Relaxed structures from a DFT study of interstitial H at the 1/2⟨110⟩ edge dislocation in Ni (Fm-3m)

They can include metastable forms and reference structures, such as a clean host or a free molecule. Learned potentials proposed many of the starting structures, and made any amorphous part.

The defect in the dipole's cell (HNi744, net moment 477.8 μB), relaxed in RPBE with the first 494 atoms held:
745
Lattice="39.1815 0 0 0.065 24.6281 2.177 0 0 8.7077" pbc="T T T"
Ni 5.108 1.244 0.644
Ni 7.734 1.296 0.631
Ni 10.379 1.299 0.629
Ni 13.014 1.258 0.639
Ni 31.193 6.863 0.636
Ni 33.701 6.915 0.635
Ni 21.172 7.009 0.636
Ni 36.202 7.001 0.634
Ni 18.698 7.128 0.649
Ni 38.684 7.111 0.64
Ni 36.464 0.9 0.699
Ni 39.068 1.021 0.682
Ni 2.495 1.144 0.663
Ni 15.633 1.165 0.658
Ni 1.95 7.242 0.672
Ni 16.267 7.271 0.694
Ni 4.35 7.377 0.751
Ni 13.881 7.39 0.792
Ni 6.726 7.414 0.866
Ni 9.112 7.386 0.933
Ni 11.504 7.396 0.901
Ni 17.029 3.124 1.344
Ni 3.725 3.226 1.322
Ni 14.4 3.247 1.309
Ni 6.372 3.305 1.284
Ni 9.052 3.316 1.261
Ni 11.738 3.307 1.273
Ni 35.106 2.874 1.392
Ni 37.691 2.981 1.375
Ni 1.107 3.103 1.352
Ni 24.971 8.947 1.364
Ni 27.45 8.913 1.356
Ni 29.931 8.911 1.356
Ni 32.411 8.943 1.363
Ni 22.498 9.021 1.375
Ni 34.887 9.013 1.372
Ni 20.04 9.131 1.393
Ni 37.35 9.117 1.386
Ni 0.614 9.246 1.412
Ni 17.6 9.268 1.424
Ni 34.765 15.207 1.408
Ni 3.046 9.382 1.454
Ni 15.171 9.404 1.471
Ni 5.475 9.473 1.51
Ni 12.743 9.474 1.529
Ni 37.196 15.342 1.452
Ni 0.458 15.472 1.48
Ni 17.768 15.489 1.479
Ni 2.919 15.581 1.495
Ni 15.308 15.595 1.495
Ni 5.393 15.655 1.505
Ni 7.874 15.692 1.512
Ni 10.355 15.694 1.513
Ni 12.835 15.663 1.506
Ni 7.901 9.487 1.557
Ni 10.321 9.48 1.565
Ni 7.706 5.32 1.839
Ni 10.4 5.315 1.826
Ni 4.979 5.29 1.928
Ni 13.115 5.297 1.888
Ni 18.449 5.08 2.047
Ni 2.304 5.186 2.016
Ni 15.824 5.208 1.991
Ni 33.765 4.868 2.095
Ni 36.318 4.956 2.081
Ni 38.884 5.065 2.058
Ni 23.775 11.042 2.103
Ni 26.235 10.99 2.083
Ni 28.695 10.974 2.074
Ni 31.156 10.986 2.083
Ni 33.618 11.035 2.101
Ni 21.322 11.14 2.126
Ni 36.073 11.129 2.122
Ni 38.519 11.255 2.146
Ni 6.521 23.87 2.143
Ni 9.123 23.899 2.14
Ni 11.729 23.88 2.143
Ni 18.88 11.273 2.152
Ni 1.777 11.389 2.175
Ni 16.441 11.41 2.183
Ni 4.22 11.498 2.208
Ni 13.998 11.509 2.219
Ni 6.668 11.551 2.242
Ni 35.863 17.345 2.189
Ni 38.304 17.478 2.225
Ni 1.602 17.592 2.234
Ni 16.632 17.608 2.233
Ni 4.101 17.68 2.233
Ni 6.608 17.737 2.232
Ni 11.627 17.743 2.233
Ni 14.134 17.693 2.233
Ni 9.118 17.758 2.233
Ni 37.903 23.568 2.189
Ni 1.325 23.69 2.171
Ni 3.924 23.797 2.155
Ni 14.329 23.814 2.152
Ni 9.111 11.559 2.261
Ni 11.552 11.55 2.251
Ni 1.19 1.083 2.85
Ni 3.801 1.199 2.83
Ni 14.324 1.217 2.825
Ni 6.419 1.277 2.813
Ni 9.055 1.302 2.806
Ni 11.7 1.285 2.81
Ni 32.447 6.885 2.813
Ni 34.953 6.954 2.812
Ni 19.931 7.065 2.817
Ni 37.446 7.053 2.812
Ni 0.732 7.174 2.829
Ni 17.476 7.196 2.843
Ni 32.365 13.067 2.815
Ni 34.812 13.142 2.85
Ni 37.765 0.959 2.868
Ni 3.156 7.313 2.882
Ni 15.07 7.342 2.914
Ni 20.15 13.279 2.883
Ni 37.253 13.266 2.881
Ni 0.512 13.399 2.909
Ni 17.709 13.417 2.911
Ni 2.961 13.516 2.931
Ni 15.26 13.531 2.935
Ni 5.305 19.762 2.947
Ni 7.85 19.805 2.942
Ni 10.393 19.809 2.942
Ni 12.938 19.773 2.947
Ni 5.539 7.412 2.986
Ni 12.693 7.405 3.028
Ni 5.42 13.593 2.951
Ni 7.882 13.627 2.967
Ni 10.342 13.628 2.97
Ni 12.802 13.6 2.956
Ni 36.792 19.465 3.01
Ni 0.195 19.583 2.977
Ni 2.755 19.685 2.958
Ni 15.489 19.701 2.958
Ni 7.917 7.398 3.088
Ni 10.31 7.385 3.107
Ni 7.709 3.316 3.446
Ni 10.396 3.313 3.439
Ni 38.988 3.041 3.541
Ni 2.413 3.166 3.515
Ni 15.718 3.189 3.505
Ni 5.044 3.275 3.48
Ni 13.074 3.287 3.467
Ni 26.21 8.926 3.536
Ni 28.69 8.908 3.532
Ni 31.171 8.923 3.536
Ni 23.733 8.979 3.546
Ni 33.65 8.973 3.544
Ni 36.397 2.925 3.561
Ni 21.267 9.072 3.56
Ni 36.121 9.061 3.555
Ni 18.818 9.197 3.583
Ni 38.576 9.179 3.574
Ni 1.832 9.315 3.608
Ni 16.385 9.34 3.623
Ni 33.551 15.156 3.557
Ni 35.98 15.273 3.609
Ni 38.416 15.409 3.645
Ni 3.975 21.765 3.647
Ni 6.55 21.832 3.638
Ni 11.697 21.841 3.638
Ni 14.274 21.78 3.647
Ni 9.123 21.859 3.636
Ni 4.26 9.437 3.658
Ni 13.957 9.45 3.677
Ni 6.689 9.487 3.714
Ni 9.111 9.482 3.743
Ni 11.531 9.481 3.729
Ni 1.686 15.53 3.666
Ni 16.54 15.546 3.665
Ni 4.155 15.623 3.677
Ni 14.072 15.634 3.678
Ni 6.633 15.678 3.686
Ni 9.115 15.697 3.69
Ni 11.595 15.683 3.687
Ni 37.983 21.548 3.684
Ni 1.394 21.666 3.663
Ni 9.055 5.318 4.001
Ni 11.751 5.312 4.023
Ni 6.346 5.315 4.052
Ni 14.48 5.262 4.12
Ni 37.598 5.008 4.248
Ni 0.997 5.125 4.218
Ni 17.145 5.144 4.201
Ni 3.63 5.245 4.156
Ni 35.04 4.909 4.266
Ni 25.005 11.011 4.269
Ni 27.465 10.979 4.253
Ni 29.926 10.977 4.254
Ni 32.387 11.005 4.269
Ni 22.548 11.086 4.291
Ni 34.847 11.077 4.288
Ni 20.1 11.204 4.315
Ni 37.297 11.19 4.31
Ni 0.557 11.322 4.337
Ni 17.661 11.343 4.344
Ni 2.625 23.747 4.339
Ni 5.222 23.839 4.325
Ni 15.63 23.765 4.337
Ni 7.821 23.89 4.318
Ni 10.426 23.895 4.318
Ni 13.029 23.852 4.323
Ni 2.998 11.449 4.368
Ni 5.444 11.532 4.402
Ni 12.774 11.536 4.413
Ni 15.22 11.467 4.377
Ni 7.89 11.559 4.431
Ni 10.331 11.557 4.436
Ni 37.078 17.414 4.389
Ni 0.359 17.538 4.409
Ni 2.849 17.64 4.411
Ni 5.354 17.713 4.409
Ni 12.881 17.723 4.41
Ni 15.385 17.654 4.41
Ni 7.863 17.752 4.409
Ni 10.373 17.755 4.41
Ni 36.598 23.506 4.375
Ni 39.206 23.63 4.357
Ni 39.068 1.021 5.036
Ni 2.495 1.144 5.017
Ni 5.109 1.244 4.998
Ni 15.633 1.165 5.012
Ni 7.734 1.296 4.985
Ni 10.379 1.299 4.983
Ni 13.014 1.258 4.993
Ni 31.193 6.863 4.99
Ni 33.701 6.915 4.989
Ni 21.172 7.009 4.99
Ni 36.202 7.001 4.988
Ni 18.698 7.128 5.003
Ni 38.684 7.111 4.994
Ni 1.95 7.242 5.026
Ni 16.267 7.271 5.048
Ni 31.142 13.051 4.976
Ni 33.589 13.097 5.01
Ni 21.369 13.211 5.044
Ni 36.033 13.2 5.043
Ni 36.464 0.9 5.053
Ni 4.35 7.376 5.105
Ni 13.881 7.39 5.146
Ni 18.93 13.349 5.075
Ni 38.473 13.333 5.073
Ni 1.735 13.461 5.097
Ni 16.486 13.479 5.1
Ni 4.189 13.56 5.118
Ni 6.651 13.615 5.137
Ni 9.112 13.63 5.148
Ni 11.572 13.618 5.142
Ni 14.032 13.571 5.123
Ni 1.477 19.636 5.143
Ni 4.031 19.727 5.128
Ni 14.212 19.741 5.128
Ni 6.578 19.788 5.12
Ni 9.122 19.812 5.119
Ni 11.665 19.796 5.121
Ni 6.726 7.414 5.22
Ni 38.089 19.525 5.168
Ni 9.112 7.386 5.287
Ni 11.504 7.395 5.255
Ni 6.372 3.305 5.638
Ni 9.051 3.316 5.615
Ni 11.738 3.307 5.626
Ni 35.106 2.874 5.746
Ni 37.691 2.981 5.728
Ni 1.107 3.103 5.706
Ni 17.029 3.124 5.698
Ni 3.725 3.226 5.675
Ni 14.4 3.247 5.663
Ni 24.971 8.947 5.717
Ni 27.45 8.913 5.71
Ni 29.931 8.911 5.71
Ni 32.411 8.943 5.716
Ni 22.498 9.021 5.729
Ni 34.887 9.013 5.726
Ni 20.04 9.131 5.746
Ni 37.35 9.117 5.739
Ni 0.614 9.246 5.765
Ni 17.6 9.268 5.778
Ni 3.046 9.382 5.808
Ni 15.171 9.404 5.825
Ni 34.765 15.207 5.761
Ni 37.196 15.342 5.806
Ni 0.458 15.472 5.834
Ni 17.768 15.489 5.833
Ni 2.919 15.581 5.849
Ni 15.308 15.595 5.849
Ni 0.1 21.609 5.85
Ni 2.686 21.719 5.832
Ni 15.564 21.736 5.831
Ni 5.263 21.803 5.819
Ni 12.985 21.815 5.818
Ni 7.837 21.851 5.813
Ni 10.41 21.855 5.814
Ni 5.475 9.473 5.864
Ni 7.901 9.487 5.911
Ni 10.321 9.48 5.919
Ni 12.743 9.474 5.883
Ni 5.393 15.655 5.858
Ni 7.874 15.692 5.866
Ni 10.355 15.694 5.867
Ni 12.835 15.663 5.86
Ni 36.681 21.485 5.874
Ni 7.706 5.32 6.193
Ni 10.4 5.315 6.18
Ni 13.115 5.297 6.241
Ni 15.824 5.208 6.345
Ni 4.98 5.29 6.282
Ni 33.765 4.868 6.449
Ni 36.318 4.956 6.435
Ni 18.449 5.08 6.401
Ni 38.884 5.065 6.412
Ni 2.304 5.186 6.37
Ni 26.235 10.99 6.437
Ni 28.695 10.974 6.428
Ni 31.156 10.986 6.437
Ni 23.775 11.042 6.457
Ni 33.618 11.035 6.455
Ni 21.322 11.14 6.479
Ni 36.073 11.129 6.476
Ni 18.88 11.273 6.506
Ni 38.519 11.255 6.5
Ni 1.777 11.389 6.529
Ni 16.441 11.41 6.537
Ni 35.863 17.345 6.543
Ni 37.903 23.568 6.542
Ni 1.325 23.69 6.525
Ni 3.924 23.797 6.508
Ni 14.329 23.814 6.506
Ni 6.521 23.87 6.497
Ni 9.123 23.899 6.494
Ni 11.729 23.88 6.496
Ni 4.22 11.498 6.562
Ni 13.998 11.509 6.572
Ni 6.668 11.551 6.596
Ni 9.111 11.559 6.614
Ni 11.552 11.55 6.605
Ni 38.304 17.478 6.579
Ni 1.602 17.592 6.588
Ni 16.632 17.608 6.587
Ni 4.101 17.68 6.587
Ni 6.608 17.737 6.586
Ni 11.627 17.743 6.587
Ni 14.134 17.693 6.587
Ni 9.118 17.758 6.587
Ni 37.765 0.959 7.222
Ni 1.19 1.083 7.204
Ni 3.801 1.199 7.184
Ni 14.324 1.217 7.179
Ni 6.419 1.277 7.167
Ni 9.056 1.302 7.16
Ni 11.699 1.285 7.164
Ni 32.447 6.885 7.167
Ni 34.953 6.954 7.166
Ni 19.931 7.065 7.171
Ni 37.446 7.053 7.167
Ni 0.732 7.174 7.183
Ni 17.476 7.196 7.197
Ni 3.156 7.313 7.236
Ni 32.365 13.067 7.169
Ni 34.812 13.142 7.204
Ni 20.15 13.279 7.237
Ni 37.253 13.266 7.235
Ni 15.07 7.342 7.268
Ni 5.539 7.412 7.34
Ni 0.512 13.399 7.263
Ni 17.709 13.417 7.265
Ni 2.961 13.516 7.285
Ni 15.26 13.531 7.289
Ni 5.42 13.593 7.305
Ni 7.882 13.627 7.321
Ni 10.342 13.628 7.324
Ni 12.802 13.6 7.31
Ni 0.195 19.583 7.331
Ni 2.755 19.685 7.312
Ni 15.489 19.701 7.312
Ni 5.305 19.762 7.3
Ni 7.85 19.805 7.296
Ni 10.393 19.809 7.296
Ni 12.938 19.773 7.301
Ni 7.917 7.398 7.442
Ni 12.694 7.405 7.382
Ni 36.792 19.465 7.364
Ni 10.31 7.385 7.461
Ni 5.044 3.275 7.834
Ni 7.709 3.316 7.8
Ni 10.396 3.314 7.793
Ni 13.074 3.287 7.821
Ni 36.397 2.925 7.915
Ni 38.988 3.041 7.895
Ni 2.413 3.167 7.869
Ni 15.718 3.19 7.859
Ni 26.21 8.926 7.89
Ni 28.69 8.908 7.886
Ni 31.171 8.923 7.89
Ni 23.733 8.979 7.9
Ni 33.65 8.973 7.898
Ni 21.267 9.072 7.914
Ni 36.121 9.061 7.909
Ni 18.818 9.197 7.937
Ni 38.576 9.179 7.928
Ni 33.551 15.156 7.911
Ni 1.832 9.315 7.962
Ni 16.385 9.34 7.977
Ni 4.26 9.437 8.012
Ni 13.957 9.45 8.031
Ni 35.98 15.273 7.963
Ni 38.416 15.409 7.999
Ni 1.686 15.53 8.02
Ni 16.54 15.546 8.019
Ni 4.155 15.623 8.031
Ni 14.072 15.634 8.032
Ni 6.633 15.678 8.04
Ni 9.115 15.697 8.045
Ni 11.595 15.683 8.042
Ni 37.984 21.548 8.038
Ni 1.394 21.666 8.017
Ni 3.975 21.765 8.001
Ni 6.55 21.832 7.992
Ni 11.697 21.841 7.992
Ni 14.274 21.78 8.001
Ni 9.123 21.859 7.99
Ni 6.689 9.487 8.068
Ni 9.111 9.482 8.098
Ni 11.531 9.481 8.083
Ni 6.346 5.315 8.406
Ni 9.054 5.318 8.355
Ni 11.751 5.312 8.377
Ni 3.63 5.245 8.51
Ni 14.48 5.262 8.474
Ni 35.04 4.909 8.62
Ni 37.598 5.008 8.602
Ni 0.997 5.125 8.572
Ni 17.145 5.144 8.556
Ni 25.005 11.011 8.623
Ni 27.465 10.979 8.608
Ni 29.926 10.976 8.608
Ni 32.387 11.005 8.623
Ni 22.548 11.086 8.645
Ni 34.847 11.077 8.642
Ni 20.1 11.204 8.669
Ni 37.297 11.19 8.664
Ni 0.557 11.322 8.691
Ni 17.661 11.343 8.698
Ni 2.998 11.449 8.722
Ni 15.22 11.467 8.731
Ni 37.078 17.414 8.743
Ni 36.598 23.506 8.729
Ni 39.206 23.63 8.711
Ni 2.625 23.747 8.694
Ni 5.222 23.839 8.679
Ni 15.63 23.765 8.691
Ni 7.821 23.89 8.672
Ni 10.426 23.895 8.672
Ni 13.029 23.852 8.677
Ni 5.444 11.532 8.757
Ni 12.774 11.536 8.767
Ni 7.89 11.559 8.785
Ni 10.331 11.557 8.79
Ni 0.359 17.538 8.763
Ni 2.85 17.64 8.765
Ni 5.354 17.713 8.763
Ni 12.881 17.723 8.764
Ni 15.385 17.654 8.764
Ni 7.863 17.752 8.763
Ni 10.373 17.755 8.764
Ni 31.142 13.051 9.331
Ni 33.589 13.097 9.364
Ni 21.369 13.211 9.398
Ni 36.033 13.2 9.397
Ni 18.93 13.349 9.429
Ni 38.473 13.333 9.427
Ni 1.735 13.461 9.452
Ni 16.486 13.479 9.454
Ni 4.189 13.56 9.472
Ni 6.651 13.615 9.491
Ni 9.112 13.63 9.502
Ni 11.572 13.618 9.496
Ni 14.032 13.571 9.477
Ni 38.089 19.525 9.522
Ni 1.477 19.636 9.497
Ni 4.031 19.727 9.482
Ni 14.212 19.741 9.482
Ni 6.578 19.788 9.475
Ni 9.121 19.812 9.473
Ni 11.665 19.796 9.475
Ni 36.681 21.485 10.228
Ni 0.1 21.609 10.204
Ni 2.686 21.719 10.186
Ni 15.564 21.736 10.185
Ni 5.263 21.803 10.173
Ni 12.985 21.815 10.173
Ni 7.837 21.851 10.168
Ni 10.41 21.855 10.168
Ni 28.683 6.847 0.635
Ni 23.667 6.921 0.635
Ni 26.174 6.866 0.635
Ni 26.062 0.745 0.723
Ni 28.668 0.708 0.728
Ni 31.271 0.729 0.725
Ni 23.457 0.804 0.714
Ni 33.867 0.797 0.715
Ni 20.855 0.912 0.697
Ni 18.247 1.039 0.679
Ni 25.068 15.132 1.348
Ni 24.805 2.8 1.401
Ni 27.384 2.755 1.407
Ni 29.957 2.752 1.408
Ni 32.53 2.794 1.404
Ni 22.226 2.883 1.389
Ni 19.636 2.995 1.37
Ni 32.336 15.126 1.351
Ni 22.64 15.214 1.405
Ni 20.21 15.354 1.451
Ni 28.704 17.215 1.934
Ni 26.314 17.199 1.979
Ni 31.092 17.19 1.991
Ni 26.131 4.815 2.1
Ni 28.675 4.794 2.103
Ni 31.219 4.812 2.102
Ni 23.582 4.874 2.092
Ni 21.026 4.965 2.076
Ni 23.938 17.218 2.095
Ni 33.467 17.216 2.104
Ni 21.547 17.352 2.185
Ni 19.109 17.493 2.223
Ni 27.43 23.317 2.223
Ni 30.056 23.306 2.238
Ni 24.748 23.366 2.212
Ni 32.681 23.352 2.227
Ni 35.294 23.447 2.207
Ni 22.148 23.455 2.207
Ni 19.536 23.583 2.187
Ni 16.93 23.709 2.169
Ni 16.94 1.104 2.846
Ni 24.92 6.889 2.812
Ni 27.428 6.852 2.812
Ni 29.938 6.851 2.813
Ni 22.417 6.962 2.812
Ni 27.478 13.048 2.788
Ni 29.919 13.045 2.789
Ni 25.034 13.072 2.814
Ni 27.368 0.717 2.902
Ni 29.973 0.715 2.905
Ni 24.754 0.766 2.896
Ni 32.57 0.758 2.899
Ni 35.165 0.846 2.885
Ni 22.154 0.856 2.884
Ni 19.551 0.975 2.865
Ni 22.589 13.15 2.85
Ni 20.635 19.476 3.013
Ni 18.049 19.599 2.977
H 26.07 22.315 2.992
Ni 23.284 19.35 3.085
Ni 34.152 19.347 3.076
Ni 26.021 19.279 3.192
Ni 28.732 19.282 3.221
Ni 31.434 19.285 3.18
Ni 18.335 3.059 3.535
Ni 26.281 15.122 3.5
Ni 28.701 15.121 3.479
Ni 31.122 15.115 3.503
Ni 28.671 2.748 3.586
Ni 23.516 2.837 3.574
Ni 26.095 2.771 3.581
Ni 31.244 2.769 3.584
Ni 33.817 2.83 3.576
Ni 20.932 2.937 3.558
Ni 23.854 15.162 3.555
Ni 21.426 15.282 3.607
Ni 18.991 15.424 3.644
Ni 32.743 21.32 3.746
Ni 22.06 21.431 3.711
Ni 35.374 21.423 3.711
Ni 19.449 21.563 3.684
Ni 16.855 21.684 3.662
Ni 24.68 21.31 3.758
Ni 27.41 21.278 3.793
Ni 30.077 21.287 3.777
Ni 27.506 17.216 4.122
Ni 29.9 17.207 4.128
Ni 19.741 5.02 4.241
Ni 25.125 17.195 4.213
Ni 32.279 17.188 4.223
Ni 24.858 4.839 4.274
Ni 27.403 4.799 4.279
Ni 29.947 4.798 4.28
Ni 32.491 4.836 4.276
Ni 22.306 4.916 4.262
Ni 22.747 17.278 4.324
Ni 34.66 17.274 4.33
Ni 20.334 17.426 4.386
Ni 17.874 17.553 4.407
Ni 26.088 23.345 4.444
Ni 28.748 23.309 4.424
Ni 31.373 23.323 4.411
Ni 23.442 23.405 4.401
Ni 33.988 23.394 4.394
Ni 20.84 23.519 4.374
Ni 18.232 23.648 4.355
Ni 18.247 1.039 5.033
Ni 28.683 6.847 4.989
Ni 23.667 6.921 4.989
Ni 26.174 6.866 4.989
Ni 28.698 13.045 4.962
Ni 23.811 13.104 5.01
Ni 26.257 13.056 4.976
Ni 26.06 0.731 5.072
Ni 28.668 0.707 5.08
Ni 31.271 0.73 5.08
Ni 23.457 0.804 5.067
Ni 33.867 0.797 5.07
Ni 20.855 0.912 5.052
Ni 16.766 19.653 5.143
Ni 21.952 19.412 5.219
Ni 35.482 19.403 5.213
Ni 19.338 19.54 5.169
Ni 24.655 19.311 5.323
Ni 32.798 19.305 5.306
Ni 27.379 19.288 5.396
Ni 30.076 19.283 5.388
Ni 22.226 2.882 5.743
Ni 19.636 2.995 5.724
Ni 25.068 15.133 5.702
Ni 27.491 15.123 5.661
Ni 29.911 15.118 5.662
Ni 32.336 15.126 5.705
Ni 24.807 2.797 5.754
Ni 27.382 2.752 5.76
Ni 29.956 2.752 5.762
Ni 32.53 2.795 5.758
Ni 22.64 15.215 5.76
Ni 20.211 15.354 5.805
Ni 18.15 21.626 5.849
Ni 31.415 21.295 5.941
Ni 23.377 21.371 5.908
Ni 34.062 21.365 5.904
Ni 20.752 21.497 5.873
Ni 26.04 21.295 5.963
Ni 28.735 21.288 5.963
Ni 26.313 17.206 6.335
Ni 28.703 17.218 6.288
Ni 31.091 17.192 6.344
Ni 23.583 4.873 6.446
Ni 21.026 4.965 6.43
Ni 23.937 17.221 6.449
Ni 26.131 4.814 6.453
Ni 28.675 4.793 6.457
Ni 31.218 4.812 6.456
Ni 33.467 17.216 6.458
Ni 21.547 17.353 6.539
Ni 19.536 23.584 6.542
Ni 16.93 23.709 6.523
Ni 19.109 17.493 6.577
Ni 27.414 23.307 6.592
Ni 30.058 23.307 6.593
Ni 24.763 23.355 6.58
Ni 32.681 23.352 6.581
Ni 35.294 23.447 6.561
Ni 22.147 23.456 6.563
Ni 27.478 13.048 7.142
Ni 29.919 13.044 7.142
Ni 24.76 0.761 7.248
Ni 35.165 0.845 7.239
Ni 22.158 0.853 7.237
Ni 19.552 0.974 7.219
Ni 16.94 1.104 7.2
Ni 24.92 6.889 7.166
Ni 27.428 6.852 7.166
Ni 29.937 6.851 7.166
Ni 22.417 6.961 7.166
Ni 25.034 13.073 7.168
Ni 22.589 13.15 7.204
Ni 27.361 0.712 7.254
Ni 29.969 0.711 7.258
Ni 32.569 0.758 7.253
Ni 18.048 19.599 7.331
Ni 34.153 19.347 7.43
Ni 23.285 19.352 7.439
Ni 20.635 19.476 7.365
Ni 31.435 19.285 7.532
Ni 26.023 19.294 7.553
Ni 28.73 19.285 7.576
Ni 28.701 15.121 7.832
Ni 28.669 2.746 7.938
Ni 23.518 2.836 7.926
Ni 26.095 2.771 7.934
Ni 31.243 2.768 7.938
Ni 33.817 2.83 7.93
Ni 20.933 2.935 7.911
Ni 18.335 3.059 7.889
Ni 26.281 15.122 7.853
Ni 31.122 15.115 7.856
Ni 23.854 15.162 7.908
Ni 21.426 15.282 7.961
Ni 18.992 15.424 7.998
Ni 19.449 21.563 8.037
Ni 16.856 21.684 8.016
Ni 24.695 21.324 8.1
Ni 27.393 21.291 8.133
Ni 30.079 21.286 8.129
Ni 32.743 21.32 8.099
Ni 22.058 21.431 8.063
Ni 35.375 21.423 8.065
Ni 27.507 17.214 8.475
Ni 29.9 17.206 8.481
Ni 24.858 4.84 8.627
Ni 27.403 4.799 8.632
Ni 29.946 4.798 8.634
Ni 32.491 4.835 8.63
Ni 22.306 4.915 8.616
Ni 19.741 5.02 8.594
Ni 25.126 17.196 8.565
Ni 32.279 17.188 8.577
Ni 22.748 17.279 8.678
Ni 34.659 17.274 8.684
Ni 20.334 17.425 8.74
Ni 26.086 23.328 8.746
Ni 23.456 23.399 8.746
Ni 33.988 23.394 8.748
Ni 20.841 23.518 8.728
Ni 18.232 23.648 8.709
Ni 17.874 17.553 8.761
Ni 28.734 23.301 8.767
Ni 31.372 23.322 8.765
Ni 28.699 13.044 9.315
Ni 26.257 13.055 9.329
Ni 23.811 13.103 9.363
Ni 19.336 19.54 9.523
Ni 16.766 19.653 9.497
Ni 21.945 19.409 9.571
Ni 35.482 19.403 9.567
Ni 24.639 19.306 9.672
Ni 30.083 19.279 9.739
Ni 32.8 19.305 9.659
Ni 27.388 19.282 9.75
Ni 27.492 15.121 10.014
Ni 29.911 15.116 10.016
Ni 20.75 21.497 10.227
Ni 18.15 21.626 10.203
Ni 26.035 21.274 10.258
Ni 28.75 21.28 10.304
Ni 31.416 21.294 10.295
Ni 23.361 21.364 10.252
Ni 34.063 21.365 10.258
